Relaxed point defects in CdSiN2 (Pna21)

Each is one defect in a periodic cell, named by the atoms that it adds and removes. Nearby atoms may have rearranged, and its site needn't be the most stable one. Unless it was free, the lattice is the bulk crystal's, which may come from another functional.

One interstitial Ag atom (AgCd16N32Si16, charge +3), loosely relaxed in r2SCAN:
65
Lattice="-5.3795 -6.7139 5.25 5.3795 -6.7139 5.25 -5.3795 6.7139 5.25" pbc="T T T"
N -2.062 2.177 2.199
Cd -0.373 -0.842 2.444
N -0.165 -3.924 4.296
N -2.868 0.509 4.283
N -3.417 -2.269 4.803
N -0.722 -1.234 5.102
Cd 0.41 -5.933 5.199
Cd -2.199 -4.156 5.206
Cd 3.075 -4.236 5.217
Si 0.442 -2.622 5.193
Si -5.102 -2.502 5.224
Si -2.494 -0.87 5.173
Cd -2.349 2.512 5.221
Si -5.028 4.103 5.245
Cd -4.972 0.795 5.251
Cd -4.779 -5.414 5.533
N 2.911 -7.292 6.94
N -2.554 -7.223 6.943
N 0.371 -3.045 6.905
N -5.274 -2.87 6.933
N -2.722 -0.566 6.896
N -5.107 3.881 6.961
Ag -1.058 -1.656 7.211
N 0.67 -5.674 7.441
N -2.007 2.162 7.438
N -7.334 2.271 7.437
N -2.007 -4.506 7.471
N -4.708 1.13 7.472
N -4.739 -5.57 7.637
Cd 2.242 -9.252 7.801
Cd -3.032 -9.249 7.824
Si 2.346 -5.927 7.831
Cd -5.802 -0.828 7.844
Si -5.675 2.52 7.841
Cd -0.463 -7.553 7.869
Si -3.024 -5.884 7.922
Si -0.305 -4.334 7.891
Si -5.817 -4.195 7.93
Si -3.047 0.846 7.88
Cd -3.35 -2.669 7.958
N -0.271 -10.575 9.548
N -8.325 0.569 9.549
N -2.898 -6.165 9.615
N -0.158 -3.98 9.58
N -5.664 -3.881 9.617
N -2.867 0.497 9.563
N -3.331 -8.918 10.061
N -0.685 -7.832 10.106
N -8.779 -2.181 10.051
N -3.441 -2.235 10.118
N -0.753 -1.313 10.121
N -6.106 -1.125 10.074
Si -2.352 -7.532 10.505
Cd -5.008 -5.892 10.464
Cd -2.284 -4.171 10.454
Si -5.123 -2.501 10.506
Si -2.402 -0.885 10.479
Si -7.766 -0.819 10.488
N -2.507 -7.229 12.212
N -5.248 -2.763 12.211
N -4.61 -5.417 12.636
Cd -3.021 -9.241 13.099
Si -2.934 -5.785 13.052
Si -5.74 -4.148 13.084
Cd -5.09 -6.981 13.976

One interstitial Ag atom (AgCd16N32Si16, charge -1), loosely relaxed in r2SCAN:
65
Lattice="-5.3795 -6.7139 5.25 5.3795 -6.7139 5.25 -5.3795 6.7139 5.25" pbc="T T T"
N -2.007 2.25 2.241
Cd -0.409 -0.825 2.663
N -0.211 -3.918 4.368
N -2.785 0.586 4.353
Cd -2.581 -3.996 4.813
N -3.488 -2.034 4.753
N -0.699 -1.215 4.882
Si -5.1 -2.478 5.23
Si -2.348 -0.812 5.236
Cd -4.935 0.777 5.235
Cd -2.239 2.561 5.215
Cd -4.989 -5.878 5.262
Cd 3.117 -4.19 5.26
Si 0.294 -2.578 5.326
Si -5.028 4.179 5.368
Ag -1.097 -5.436 6.146
N 2.902 -7.169 6.938
N -5.177 -2.833 6.928
N -2.463 -0.532 6.932
N -2.558 -7.251 6.991
N 0.151 -2.839 7.058
N -5.181 3.901 7.06
N -1.972 2.248 7.43
N -4.731 -5.569 7.485
N -4.642 1.145 7.525
N -7.38 2.163 7.515
Cd 2.304 -9.174 7.718
N 0.678 -5.541 7.702
Cd -3.1 -2.501 7.818
Cd -5.834 -0.865 7.788
Si -2.919 0.859 7.812
Cd -3.094 -9.256 7.925
Cd -0.391 -7.582 7.888
Si 2.369 -5.832 7.906
N -2.068 -4.465 7.858
Si -5.707 -4.185 7.874
Cd -0.391 -0.823 7.917
Si -5.699 2.507 7.917
Si -3.096 -5.884 7.976
Si -0.328 -4.156 8.092
N -2.587 0.533 9.492
N -0.179 -10.58 9.564
N -5.514 -3.904 9.573
N -8.36 0.434 9.557
N -3.011 -6.255 9.656
N -0.188 -3.905 9.772
Cd -4.656 0.588 10.014
N -0.764 -7.857 10.116
N -3.366 -2.15 10.103
N -6.128 -1.239 10.05
N -3.409 -8.991 10.174
N -8.76 -2.266 10.166
N -0.621 -1.183 10.171
Si -2.432 -7.597 10.533
Cd -5.062 -5.914 10.51
Cd -2.335 -4.221 10.481
Si -5.04 -2.524 10.48
Si -7.783 -0.89 10.507
Si -2.274 -0.841 10.505
N -2.533 -7.289 12.227
N -5.16 -2.814 12.191
N -4.703 -5.555 12.72
Si -3.048 -5.922 13.119
Si -5.69 -4.178 13.11
Cd -3.123 -9.249 13.158

One interstitial Ag atom (AgCd16N32Si16, charge +2, atomic moments summing to 0.8 μB), loosely relaxed in r2SCAN:
65
Lattice="-5.3795 -6.7139 5.25 5.3795 -6.7139 5.25 -5.3795 6.7139 5.25" pbc="T T T"
N -1.98 2.209 2.231
Cd -0.29 -0.849 2.614
N -0.19 -3.924 4.305
N -2.831 0.554 4.348
N -3.365 -2.2 4.86
N -0.645 -1.171 4.865
Cd -2.328 -4.286 5.002
Cd 0.426 -5.886 5.239
Cd 3.109 -4.211 5.246
Si 0.37 -2.555 5.191
Si -2.326 -0.822 5.21
Cd -4.925 0.796 5.238
Si -5.016 4.146 5.229
Cd -4.985 -5.887 5.268
Si -5.057 -2.495 5.258
Cd -2.261 2.516 5.256
N -2.541 -7.293 6.934
N 0.265 -2.918 6.93
N -2.441 -0.516 6.949
N -5.167 3.859 6.934
N 3.037 -7.265 7.011
N -5.291 -2.756 6.971
Ag -1.964 -2.686 7.091
N -1.806 -4.742 7.34
N -7.391 2.188 7.45
N 0.803 -5.672 7.462
N -4.667 -5.512 7.466
N -4.685 1.112 7.481
N -2.018 2.225 7.508
Cd -3.095 -9.265 7.836
Cd 2.297 -9.23 7.832
Si -3.019 -5.905 7.842
Cd -6.106 -0.618 7.834
Si -5.704 2.503 7.843
Cd -0.434 -7.524 7.876
Si 2.459 -5.91 7.889
Si -0.186 -4.354 7.883
Si -5.699 -4.176 7.898
Cd -0.258 -0.742 7.929
Si -2.994 0.862 7.896
Cd -3.895 -1.819 8.296
N -2.898 -6.184 9.546
N -8.318 0.462 9.517
N -0.191 -10.609 9.63
N -0.151 -3.955 9.565
N -5.551 -3.866 9.614
N -2.863 0.479 9.595
N -3.345 -8.964 10.071
N -0.687 -7.837 10.109
N -8.723 -2.26 10.076
N -0.639 -1.188 10.083
N -6.052 -1.139 10.108
N -3.361 -2.22 10.309
Cd -2.264 -4.203 10.414
Si -2.38 -7.559 10.451
Cd -4.974 -5.877 10.46
Si -7.752 -0.872 10.478
Si -5.081 -2.525 10.611
Si -2.281 -0.849 10.563
N -2.664 -7.251 12.144
N -5.225 -2.785 12.295
N -4.738 -5.502 12.695
Cd -3.037 -9.269 13.108
Si -3.092 -5.852 13.071
Si -5.739 -4.166 13.174

One interstitial Ag atom (AgCd40N80Si40, charge +1), loosely relaxed in r2SCAN:
161
Lattice="0 13.4277 0 5.3795 6.7139 -10.5001 -10.759 6.7139 -5.25" pbc="T T T"
N -2.563 12.813 -14.015
N -5.178 17.31 -14.015
N -2.52 19.595 -14.011
N -5.253 24.016 -14.023
N -4.698 14.562 -13.491
N -2.005 15.601 -13.505
N -4.721 21.284 -13.496
N -2.016 22.327 -13.498
Cd -5.797 12.601 -13.13
Si -3.026 14.233 -13.094
Si -5.708 15.939 -13.099
Si -0.347 16 -13.094
Cd -3.097 17.591 -13.125
Cd -5.775 19.299 -13.115
Cd -0.445 19.322 -13.092
Si -3.047 20.963 -13.099
Si -5.754 22.638 -13.101
Si -0.325 22.591 -13.099
Cd -3.233 24.224 -13.128
Cd -0.721 12.045 -12.798
N -0.189 9.541 -11.39
N -2.862 13.933 -11.381
N 2.495 13.954 -11.391
N -5.572 16.253 -11.389
N -0.222 16.272 -11.385
N -2.896 20.675 -11.386
N 2.495 20.674 -11.379
N -5.584 22.956 -11.393
N -3.359 11.207 -10.877
N 2.027 11.206 -10.883
N -6.048 12.287 -10.894
N -3.352 17.917 -10.877
N 2.006 17.925 -10.874
N -6.019 19.015 -10.868
N -0.671 19.004 -10.864
N -0.668 12.266 -10.707
Cd -2.276 9.235 -10.504
Cd 3.109 9.232 -10.491
Si -5.048 10.913 -10.5
Si -7.727 12.578 -10.481
Si 3.036 12.581 -10.478
Cd -4.971 14.258 -10.508
Cd 0.408 14.274 -10.53
Cd -7.651 15.929 -10.496
Cd -2.293 15.94 -10.486
Cd 3.066 15.944 -10.485
Si -5.032 17.623 -10.471
Si 0.33 17.627 -10.464
Si -7.694 19.314 -10.464
Si -2.352 19.297 -10.488
Si 3.019 19.295 -10.475
Cd -4.966 20.984 -10.47
Cd 0.416 20.961 -10.483
Cd -7.676 22.654 -10.504
Si 0.382 10.873 -10.42
Si -2.377 12.582 -10.413
N 2.886 6.161 -8.765
N -5.189 10.631 -8.797
N -7.87 12.878 -8.768
N 2.896 12.883 -8.767
N -5.179 17.324 -8.759
N 0.2 17.307 -8.758
N -7.84 19.601 -8.753
N -2.482 19.608 -8.784
N 0.272 10.588 -8.729
N -2.507 12.877 -8.718
N 0.68 7.826 -8.252
N -7.409 8.913 -8.261
N -1.971 8.962 -8.266
N -4.694 14.565 -8.272
N 0.666 14.551 -8.263
N -7.388 15.621 -8.257
N -4.669 7.906 -8.186
N 3.375 8.905 -8.249
N -2.015 15.634 -8.246
N 3.336 15.624 -8.247
Si 2.361 7.533 -7.853
Si -2.949 7.567 -7.891
Si -0.284 9.22 -7.852
Si -5.75 9.282 -7.897
Cd -8.476 10.898 -7.858
Cd -3.112 10.887 -7.864
Cd -5.788 12.615 -7.884
Cd -0.395 12.581 -7.862
Si 2.342 14.245 -7.852
Si -8.409 14.252 -7.858
Si -5.707 15.929 -7.871
Si -0.333 15.929 -7.851
Cd -8.431 17.604 -7.883
Cd -3.09 17.612 -7.879
Cd 2.284 17.607 -7.866
Cd -0.398 19.286 -7.854
Si -8.411 20.961 -7.852
Cd 2.345 10.894 -7.85
Si -3.027 14.268 -7.835
Cd -5.74 19.352 -7.841
N -2.651 7.267 -6.198
N -0.064 9.536 -6.154
N -5.711 9.756 -6.213
N -5.564 16.18 -6.158
N -8.298 7.205 -6.139
N 2.497 7.234 -6.143
N 2.496 13.95 -6.138
N -8.312 13.965 -6.144
N -2.866 13.971 -6.125
N -0.187 16.224 -6.137
N -6.194 18.795 -5.703
N 2.027 4.485 -5.623
N -0.66 5.523 -5.614
N -8.731 11.203 -5.619
N -3.377 11.237 -5.619
N 2.081 11.22 -5.614
N -0.654 12.258 -5.61
N -6.069 12.401 -5.627
N -8.819 17.855 -5.644
N -3.386 17.948 -5.64
Cd -4.31 8.37 -5.518
Cd -7.663 15.927 -5.256
Si -5.055 17.55 -5.26
Si -7.836 19.215 -5.261
Si 0.353 4.163 -5.218
Si -2.333 5.865 -5.225
Cd -10.377 7.531 -5.237
Cd 0.423 7.493 -5.247
Cd -7.671 9.188 -5.24
Si -10.414 10.897 -5.227
Si 0.42 10.923 -5.221
Si -5.093 11.044 -5.225
Si -7.759 12.611 -5.226
Si -2.332 12.603 -5.215
Cd -10.379 14.245 -5.237
Cd 0.415 14.246 -5.24
Cd -4.935 14.278 -5.219
Cd -2.271 15.97 -5.238
Si -10.483 17.586 -5.235
Cd -1.977 9.44 -5.15
Ag -5.586 6.745 -4.278
N 0.21 3.871 -3.507
N -2.484 6.194 -3.522
N 0.234 10.599 -3.515
N -5.227 10.665 -3.529
N -2.467 12.883 -3.504
N -5.15 17.224 -3.541
N 0.677 7.846 -3.013
N -4.625 8.005 -2.986
N -1.985 8.946 -2.986
N -4.699 14.52 -2.978
N 0.67 14.554 -3.001
N -2.021 15.636 -2.995
Si -0.336 2.503 -2.598
Cd -3.09 4.203 -2.629
Cd -0.394 5.867 -2.621
Si -2.994 7.565 -2.595
Si -0.305 9.226 -2.592
Cd -3.121 10.909 -2.608
Cd -0.387 12.577 -2.611
Si -3.013 14.25 -2.589
N -0.189 2.807 -0.887
N -0.239 9.5 -0.884
N -0.67 5.553 -0.382
N -0.691 12.269 -0.38
